Relaxed surfaces of Cs3Ti8O16 (Cm)

Miller indices refer to the conventional cell with roughly a = 20.6 Å, b = 6.0 Å, c = 7.4 Å, beta = 103.5°. A slab's termination, or an adsorbate's site, needn't be the most stable one. Unless it was free, the lattice is the bulk crystal's, which may come from another functional.

A (401) slab (9 Cs, 48 O and 24 Ti atoms, net moment 5 μB), relaxed in r2SCAN with the first 27 atoms held:
81
Lattice="5.9557 0 0 2.9778 19.9471 0 0 0 26.8371" pbc="T T F"
Cs 2.978 19.231 11.9
O 2.978 12.473 12.099
O 2.978 2.477 12.228
O 5.956 12.487 12.187
O 5.956 2.552 12.253
Ti 1.477 3.864 12.285
Ti 4.478 3.864 12.285
O 2.978 5.126 12.325
Ti 4.484 13.735 12.263
Ti 7.427 13.735 12.263
O 5.956 15.064 12.325
O 2.978 15.089 12.376
O 5.956 5.24 12.47
Cs 2.978 7.953 13.167
O 1.472 0.777 14.05
O 4.484 0.777 14.05
O 4.475 10.661 14.004
O 7.436 10.661 14.004
Ti 2.978 11.964 14.018
Ti 2.978 2.058 14.1
O 4.441 13.327 14.214
O 7.47 13.327 14.214
Ti 5.956 2.125 14.255
O 1.484 3.37 14.281
O 4.472 3.37 14.281
Ti 5.956 11.975 14.265
Cs 5.956 16.174 14.937
O 2.978 6.32 8.488
O 5.956 6.256 8.626
O 2.978 16.201 8.594
O 5.956 16.177 8.564
O 5.956 8.769 8.671
O 5.956 18.702 8.678
O 2.978 8.801 8.849
O 2.978 18.716 8.797
Ti 1.486 7.595 8.872
Ti 4.47 7.595 8.872
Cs 2.978 11.951 8.949
Ti 4.465 17.552 8.869
Ti 7.446 17.552 8.869
Cs 2.978 1.779 9.247
O 1.489 4.306 10.299
O 4.466 4.306 10.299
Ti 2.978 5.594 10.313
O 4.46 14.233 10.305
O 7.451 14.233 10.305
Ti 5.956 15.506 10.355
Ti 5.956 5.545 10.478
Ti 2.978 15.576 10.461
O 1.505 7.022 10.644
O 4.451 7.022 10.644
O 4.49 16.964 10.615
O 7.421 16.964 10.615
Cs 5.956 9.718 11.482
Cs 5.956 5.609 15.61
O 2.978 18.76 15.782
O 5.956 18.835 15.803
O 2.978 8.863 15.897
O 5.956 8.911 15.913
Ti 1.52 0.22 15.962
Ti 4.436 0.22 15.962
Ti 4.482 10.352 16.049
Ti 7.43 10.352 16.049
O 2.978 11.567 16.046
O 2.978 1.544 16.102
O 5.956 1.548 16.088
O 5.956 11.64 16.222
Cs 2.978 14.248 17.193
Ti 2.978 18.235 17.538
Ti 2.978 8.374 17.65
Ti 5.956 8.449 17.714
O 4.432 17.057 17.746
O 7.479 17.057 17.746
Ti 5.956 18.187 17.675
O 4.424 19.634 17.841
O 7.488 19.634 17.841
O 1.469 7.256 17.88
O 4.486 7.256 17.88
O 1.502 9.749 17.935
O 4.454 9.749 17.935
Cs 2.978 2.002 18.891

A (401) slab (9 Cs, 48 O and 24 Ti atoms, net moment 6.2 μB), relaxed in r2SCAN with the first 27 atoms held:
81
Lattice="5.9557 0 0 2.9778 19.9471 0 0 0 26.8371" pbc="T T F"
Cs 2.978 19.231 11.9
O 2.978 12.473 12.099
O 2.978 2.477 12.228
O 5.956 12.487 12.187
O 5.956 2.552 12.253
Ti 1.477 3.864 12.285
Ti 4.478 3.864 12.285
O 2.978 5.126 12.325
Ti 4.484 13.735 12.263
Ti 7.427 13.735 12.263
O 5.956 15.064 12.325
O 2.978 15.089 12.376
O 5.956 5.24 12.47
Cs 2.978 7.953 13.167
O 1.472 0.777 14.05
O 4.484 0.777 14.05
O 4.475 10.661 14.004
O 7.436 10.661 14.004
Ti 2.978 11.964 14.018
Ti 2.978 2.058 14.1
O 4.441 13.327 14.214
O 7.47 13.327 14.214
Ti 5.956 2.125 14.255
O 1.484 3.37 14.281
O 4.472 3.37 14.281
Ti 5.956 11.975 14.265
Cs 5.956 16.174 14.937
O 2.978 6.211 8.555
O 5.956 6.277 8.551
O 2.978 8.734 8.644
O 2.978 16.199 8.592
O 5.956 16.172 8.561
O 5.956 18.698 8.663
Ti 1.47 7.583 8.845
Ti 4.485 7.583 8.845
O 5.956 8.775 8.764
O 2.978 18.714 8.785
Ti 4.465 17.549 8.864
Ti 7.446 17.549 8.864
Cs 2.978 11.994 8.95
Cs 2.978 1.764 9.246
O 1.507 4.28 10.321
O 4.448 4.28 10.321
Ti 2.978 5.547 10.31
O 4.464 14.231 10.304
O 7.447 14.231 10.304
Ti 5.956 15.501 10.355
Ti 5.956 5.583 10.488
Ti 2.978 15.581 10.467
O 1.509 7.029 10.615
O 4.446 7.029 10.615
O 4.495 16.967 10.609
O 7.417 16.967 10.609
Cs 5.956 9.703 11.53
Cs 5.956 5.581 15.653
O 2.978 18.761 15.776
O 5.956 18.843 15.809
O 2.978 8.857 15.894
O 5.956 8.904 15.912
Ti 1.516 0.224 15.962
Ti 4.439 0.224 15.962
O 2.978 11.574 16.039
O 2.978 1.542 16.109
O 5.956 1.547 16.096
Ti 4.479 10.344 16.05
Ti 7.432 10.344 16.05
O 5.956 11.639 16.212
Cs 2.978 14.243 17.2
Ti 2.978 18.235 17.535
Ti 2.978 8.368 17.65
Ti 5.956 8.445 17.713
O 4.433 17.055 17.741
O 7.479 17.055 17.741
Ti 5.956 18.187 17.674
O 4.424 19.63 17.845
O 7.487 19.63 17.845
O 1.469 7.252 17.882
O 4.487 7.252 17.882
O 1.503 9.746 17.933
O 4.453 9.746 17.933
Cs 2.978 1.978 18.908

A (201) slab (6 Cs, 32 O and 16 Ti atoms, net moment 3 μB), relaxed in r2SCAN with the first 21 atoms held:
54
Lattice="5.9557 0 0 2.9778 14.0494 0 0 0 26.5703" pbc="T T F"
Ti 2.978 10.281 11.355
O 4.492 11.599 11.662
O 7.419 11.599 11.662
O 5.956 6.849 12.149
O 2.978 6.914 12.194
Ti 4.455 8.171 12.571
Ti 7.456 8.171 12.571
O 5.956 9.378 12.943
Cs 5.956 0.105 13.111
O 2.978 9.449 13.112
O 1.506 4.728 13.458
O 4.45 4.728 13.458
Ti 5.956 5.95 13.844
Ti 2.978 5.974 14.011
O 4.461 7.167 14.366
O 7.45 7.167 14.366
Cs 5.956 11.882 14.501
O 2.978 2.474 14.665
O 5.956 2.465 14.754
Ti 1.471 3.648 15.156
Ti 4.484 3.648 15.156
O 4.47 13.586 8.19
O 7.441 13.586 8.19
Cs 5.956 8.438 8.408
Ti 2.978 0.722 8.84
Ti 5.956 0.771 8.856
O 1.505 1.906 9
O 4.451 1.906 9
O 5.956 11.24 9.369
O 2.978 11.265 9.448
Ti 4.452 12.427 9.772
Ti 7.459 12.427 9.772
O 2.978 13.789 10.359
O 5.956 13.755 10.361
O 4.465 9.105 10.799
O 7.446 9.105 10.799
Cs 2.978 3.954 10.916
Ti 5.956 10.422 11.216
O 2.978 4.928 15.629
O 5.956 4.915 15.613
O 1.482 0.149 15.941
O 4.474 0.149 15.941
Cs 2.978 9.229 16.083
Ti 2.978 1.51 16.492
Ti 5.956 1.444 16.587
O 1.486 2.757 16.938
O 4.47 2.757 16.938
O 2.978 12.038 17.323
O 5.956 12.033 17.442
Ti 4.467 13.223 17.533
Ti 7.444 13.223 17.533
O 2.978 0.405 18.122
O 5.956 0.349 18.206
Cs 5.956 4.654 18.464

A (310) slab (9 Cs, 48 O and 24 Ti atoms, net moment 5 μB), relaxed in r2SCAN with the first 33 atoms held:
81
Lattice="7.3948 0 0 -2.4649 13.4156 0 0 0 30.6534" pbc="T T F"
O 2.553 10.658 12.633
Ti 4.337 6.362 12.829
O 6.096 2.072 13.009
O 4.296 0.052 13.169
Ti 3.685 9.208 13.358
O 5.62 4.982 13.577
O 3.684 2.956 13.754
Ti 3.004 12.098 13.965
O 4.911 7.839 14.139
Ti 4.818 1.481 14.444
O 3.186 5.848 14.351
O 4.186 10.661 14.655
O 2.553 8.652 14.88
Ti 4.337 4.394 15.033
O 6.096 0.122 15.193
Cs 0.182 6.844 15.239
Cs 0.921 2.433 15.294
O 1.888 11.536 15.436
Ti 3.821 7.3 15.646
O 5.449 2.948 15.754
Cs -0.938 11.93 15.788
O 3.684 0.962 15.988
Ti 3.004 10.139 16.16
O 4.911 5.863 16.352
O 3.109 3.877 16.582
Ti 2.487 13.069 16.804
O 4.233 8.702 16.897
O 2.553 6.692 17.076
Ti 4.337 2.396 17.272
O 3.631 11.521 17.452
O 1.831 9.502 17.612
Ti 3.685 5.242 17.801
O 5.62 1.016 18.02
O 5.246 1.268 8.26
O 4.054 3.966 8.915
Ti 3.672 13.35 9.239
O 3.694 6.88 9.334
Ti 5.148 2.617 9.535
O 4.739 11.868 9.606
O 2.928 9.651 9.988
Ti 4.475 5.363 10.06
Cs 0.668 7.342 10.135
O 6.763 1.332 10.297
O 2.433 12.622 10.442
O 5.972 4.103 10.566
Ti 3.988 8.228 10.632
Ti 3.642 11.039 10.939
O 4.276 2.027 11.011
O 5.358 6.852 11.243
Cs 1.41 2.994 11.33
Cs -0.202 11.821 11.456
O 3.602 4.893 11.602
O 4.84 9.731 11.698
Ti 5.629 0.583 11.764
O 2.973 7.747 12.12
Ti 4.975 3.557 12.383
O 4.245 12.649 12.454
O 1.232 12.455 18.203
Ti 3.01 8.102 18.355
O 5.025 3.943 18.495
Ti 2.299 11.026 18.836
O 3.229 1.943 18.904
O 4.382 6.742 19.091
Cs -0.685 8.331 19.103
O 2.634 4.83 19.375
Cs 0.289 2.996 19.497
O 3.659 9.599 19.643
Ti 4.374 0.616 19.736
Cs -1.565 12.171 19.705
Ti 4.071 3.459 20.074
O 1.982 7.575 20.09
O 3.053 12.409 20.17
O 1.092 10.368 20.326
Ti 3.435 6.257 20.577
O 5.076 1.986 20.689
O 0.805 13.224 21.087
Ti 2.8 8.998 21.162
O 4.211 4.782 21.362
Ti 1.823 11.698 21.384
O 3.852 7.679 21.774
O 2.695 10.392 22.39

A (510) slab (12 Cs, 64 O and 32 Ti atoms, net moment 6 μB), relaxed in r2SCAN with the first 47 atoms held:
108
Lattice="7.3948 0 0 -2.4649 17.9404 0 0 0 30.8161" pbc="T T F"
O 6.698 1.418 12.658
Ti 3.685 15.782 12.677
O 3.186 12.282 12.807
Cs 0.921 8.739 12.875
Ti 4.337 10.704 13.108
O 4.911 14.263 13.095
O 3.684 7.142 13.183
O 5.449 9.125 13.448
O 4.296 2.016 13.549
Ti 4.952 5.672 13.65
O 6.096 4.012 13.894
Cs 0.182 13.026 13.914
Ti 5.469 0.492 13.981
O 2.553 14.867 14.015
O 4.186 16.869 14.293
Ti 3.821 13.367 14.421
O 3.109 9.819 14.481
O 4.911 11.8 14.75
O 3.684 4.685 14.835
Ti 4.337 8.213 14.782
Ti 4.818 3.084 15.138
O 5.62 6.691 15.165
O 1.888 17.524 15.267
O 6.096 1.583 15.527
Ti 3.004 15.99 15.623
O 2.553 12.424 15.657
Cs -0.938 17.818 15.706
Ti 3.685 10.84 15.999
O 4.233 14.415 15.981
O 3.186 7.339 16.13
Cs 0.921 3.797 16.197
Ti 4.337 5.761 16.43
O 4.911 9.32 16.417
O 3.684 2.2 16.506
O 5.449 4.182 16.77
O 1.831 15.014 16.871
Ti 4.952 0.729 16.972
Cs 0.182 8.083 17.237
O 3.631 17.01 17.217
O 2.553 9.924 17.337
Ti 3.004 13.489 17.304
O 4.186 11.926 17.616
Ti 3.821 8.424 17.744
O 3.109 4.876 17.803
Ti 4.337 3.27 18.104
O 4.911 6.857 18.072
O 1.22 17.683 18.158
O 3.381 14.293 8.258
O 5.631 11.419 8.72
Ti 4.496 12.886 8.794
O 5.226 4.37 9.094
O 2.804 17.102 9.526
O 7.176 1.299 9.721
Ti 6.117 2.841 9.703
Cs 0.761 12.956 9.696
Ti 3.707 15.496 9.694
O 3.527 12.008 10.032
O 5.267 14.056 9.978
O 4.191 6.874 10.387
Ti 5.075 10.55 10.364
O 6.047 9.051 10.648
O 4.878 1.865 10.71
Ti 5.21 5.366 10.666
Ti 6.061 0.213 10.805
Cs 2.346 0.401 11.144
O 6.762 3.945 11.058
O 2.86 14.645 11.181
O 4.705 16.612 11.187
O 3.716 9.63 11.489
Ti 4.246 13.261 11.545
Ti 4.804 8.013 11.685
O 5.605 11.674 11.76
O 4.296 4.464 11.936
O 6.051 6.491 12.109
Ti 5.616 2.89 12.336
O 2.519 17.406 12.382
Cs 1.526 4.997 12.489
Ti 2.32 16.162 18.373
O 5.527 1.661 18.534
O 1.872 12.576 18.637
O 3.669 14.602 18.817
O 2.44 7.441 18.947
Ti 2.944 11.024 19.039
Cs -0.966 12.86 19.037
Ti 3.763 5.836 19.334
O 4.159 9.424 19.38
Cs -1.566 16.84 19.447
O 3.181 2.392 19.546
O 5.016 4.433 19.736
O 1.146 15.152 19.748
Ti 4.276 0.901 20.024
O 1.733 9.999 20.101
O 3.02 17.162 20.088
Ti 2.724 13.656 20.214
Cs 0.218 3.037 20.357
Ti 2.711 8.451 20.436
O 3.701 12.114 20.398
O 2.448 4.96 20.574
O 4.188 7.17 20.966
Ti 3.974 3.538 21.121
Ti 1.828 16.197 21.089
O 0.734 17.686 21.153
O 4.958 1.967 21.35
Cs -0.864 8.908 21.419
O 1.819 7.602 21.832
O 2.691 14.71 21.782
Ti 3.018 6.076 21.964
O 3.97 4.637 22.642

A (711) slab (15 Cs, 80 O and 40 Ti atoms, net moment 5 μB), relaxed in r2SCAN with the first 56 atoms held:
135
Lattice="9.4949 0 0 1.6604 20.4038 0 0 0 29.5458" pbc="T T F"
O 2.481 4.711 12.518
O 6.63 7.463 12.512
Cs 4.873 15.724 12.624
O 4.801 9.3 12.74
O 8.864 12.088 12.718
Ti 1.781 18.642 12.733
Cs 9.637 7.008 12.757
Ti 2.451 2.77 12.887
O 7.074 13.92 13.033
O 1.722 16.635 13.033
Ti 4.738 7.364 13.142
O 2.376 0.851 13.281
O 9.36 18.543 13.286
Ti 7.021 12.036 13.451
O 0.553 2.74 13.645
Ti 9.304 16.592 13.648
Cs 6.269 19.348 13.561
O 4.755 5.435 13.653
O 2.911 7.256 13.891
O 7.032 10.057 13.898
Ti 0.569 0.734 14.034
O 5.162 11.897 14.094
O 9.381 14.648 14.152
Ti 2.976 5.318 14.409
O 7.482 16.51 14.43
O 2.302 19.173 14.53
Ti 5.131 9.991 14.602
O 8.241 0.669 14.794
O 2.894 3.421 14.787
Cs 1.137 11.682 14.9
Cs 5.901 2.966 15.032
O 1.065 5.258 15.016
O 5.128 8.046 14.993
Ti 7.541 14.6 15.008
Ti 9.871 19.132 15.162
O 3.338 9.878 15.309
O 7.482 12.593 15.309
Ti 1.002 3.322 15.417
O 5.625 14.501 15.561
O 9.795 17.212 15.556
Ti 3.285 7.994 15.726
Cs 2.533 15.306 15.836
O 1.02 1.393 15.929
Ti 5.568 12.55 15.923
O 7.973 19.102 15.921
O 8.67 3.214 16.166
O 3.297 6.015 16.173
Ti 7.988 17.095 16.309
O 1.426 7.855 16.369
O 5.646 10.606 16.427
Ti 8.735 1.276 16.684
O 3.746 12.468 16.705
O 8.061 15.131 16.805
Ti 1.395 5.949 16.877
O 6.165 17.031 17.069
O 10.314 19.783 17.062
O 2.745 17.259 8.283
O 5.978 5.96 8.865
O 2.502 13.648 8.887
Ti 2.42 15.524 8.871
O 10.184 15.37 9.369
Ti 5.573 4.266 9.487
O 5.702 2.353 9.622
O 3.022 19.928 9.635
Ti 10.423 13.336 9.92
O 3.816 4.044 9.994
Ti 2.792 18.137 9.957
Cs 8.354 19.643 9.971
O 10.221 11.52 10.074
Cs 3.871 10.797 10.198
O 6.162 8.726 10.294
Ti 6.013 6.918 10.49
O 8.519 13.356 10.476
O 3.06 16.092 10.484
Ti 4.067 2.121 10.619
O 10.652 17.999 10.732
O 3.899 0.275 10.877
O 2.075 2.089 10.991
Cs 8.655 2.84 11.085
Ti 8.601 11.325 11.094
Ti 2.003 0.176 11.247
O 6.191 4.826 11.15
O 4.273 6.757 11.318
Ti 10.634 16 11.282
O 8.571 9.544 11.536
O 6.706 11.29 11.515
O 1.291 14.013 11.605
O 3.593 18.595 11.741
Ti 4.292 4.863 11.8
O 8.709 16.015 11.899
Ti 6.741 9.319 12.001
O 0.144 0.129 12.163
Ti 8.817 14.097 12.21
O 4.416 2.795 12.301
Cs 7.869 8.241 16.187
Cs 3.896 19.197 17.045
O 6.784 1.189 17.218
O 1.359 4.037 17.281
Ti 3.796 10.423 17.296
O 3.92 8.472 17.541
O 9.015 5.91 17.626
Ti 6.037 15.148 17.645
Ti 8.498 19.634 17.633
O 1.799 10.534 17.777
O 5.984 13.184 17.884
Ti 8.884 4.01 18.047
Ti 2.011 8.571 18.134
O 4.226 14.993 18.143
O 8.532 17.767 18.197
O 8.982 2.03 18.448
Ti 4.055 13.14 18.383
O 6.599 19.649 18.386
O 7.067 3.819 18.506
Cs 4.95 5.961 18.684
O 2.007 6.559 18.7
O 9.54 8.447 18.903
Ti 6.937 2.018 18.961
O 4.181 11.259 19.037
Cs 7.306 10.971 19.08
Ti 6.777 17.576 19.056
O 2.367 13.037 19.271
O 6.699 15.741 19.278
Cs 9.667 15.156 19.375
Ti 9.786 6.379 19.493
Ti 2.174 11.194 19.516
O 8.851 20.375 19.544
Cs 2.24 2.54 19.656
O 9.596 4.574 19.736
O 5.296 1.681 19.992
O 2.455 9.182 20.038
Ti 7.137 20.235 20.03
Ti 10.211 8.977 20.532
O 10.061 10.847 20.539
O 6.745 18.547 20.689
O 9.793 7.293 21.164
